Computed properties of CsGaGeSeS3 (P1)

This crystal was derived from NaGaGeS4 (I-4; itself a constructed crystal) by replacing 25% of the S by Se in an ordered pattern, then replacing Na by Cs.

Structure relaxed by r2SCAN in our DFT code. Also run on that structure: the hybrid HSE06 (our DFT code). Relaxed separately: PBEsol (our DFT code).

Computing times, on virtual CPUs of a shared AMD EPYC server
Method | k-points | One run
r2SCAN (our DFT code) | 5×5×6 | 2.9 min on 1 CPU
PBEsol (our DFT code) | 5×5×6 | 97 s on 1 CPU
r2SCAN+D3(BJ)-ATM (our DFT code) | 5×5×6 | 78 s on 1 CPU
r2SCANh (VASP) | 3×3×3 | not given
HSE06 (our DFT code) | 3×3×3 | 68 s on 1 CPU
One run is the wall time to compute the 7-atom cell from scratch, at fixed geometry with those k-points, plus any analysis of its bands, orbitals and charges, which differs between methods.

An atom moved by 1.3 Å as the cell relaxed, so its bonds may not be those that it was built with. The formation energy's elemental references include the S8 molecule.

data_CsGaGeSeS3
_symmetry_space_group_name_H-M 'P1'
_symmetry_Int_Tables_number 1
_cell_length_a 6.249
_cell_length_b 6.389
_cell_length_c 6.868
_cell_angle_alpha 90.43
_cell_angle_beta 115.32
_cell_angle_gamma 118.69
loop_
_atom_site_label
_atom_site_fract_x
_atom_site_fract_y
_atom_site_fract_z
Cs1 0.0285 0.0328 0.9238
Se1 0.363 0.694 0.8812
S1 0.1882 0.7584 0.3448
S2 0.5726 0.4659 0.4418
S3 0.9018 0.0958 0.3989
Ga1 0.9586 0.4683 0.4928
Ge1 0.4873 0.7348 0.2667

At 0 K, r2SCAN finds no imaginary vibration at the zone centre.

Property | r2SCAN | HSE06 | PBEsol
Band gap (eV) | 1.97 | 2.58 | 1.63
Formation energy (eV/atom) | −0.806 | n/a | −0.684
Volume per atom (Å³) | 29.92 | n/a | 29.00
Mean static permittivity | 10.3 | n/a | 10.7
Bulk modulus (GPa) | n/a | n/a | 25
Harmonic-mean electron mass (m_e) | 0.397 | n/a | 0.336

In r2SCAN the gap is nearly direct; the valence edge is mainly S p and Se p. mBEEF in the program VASP has no result, as its relaxation didn't settle in 14 steps.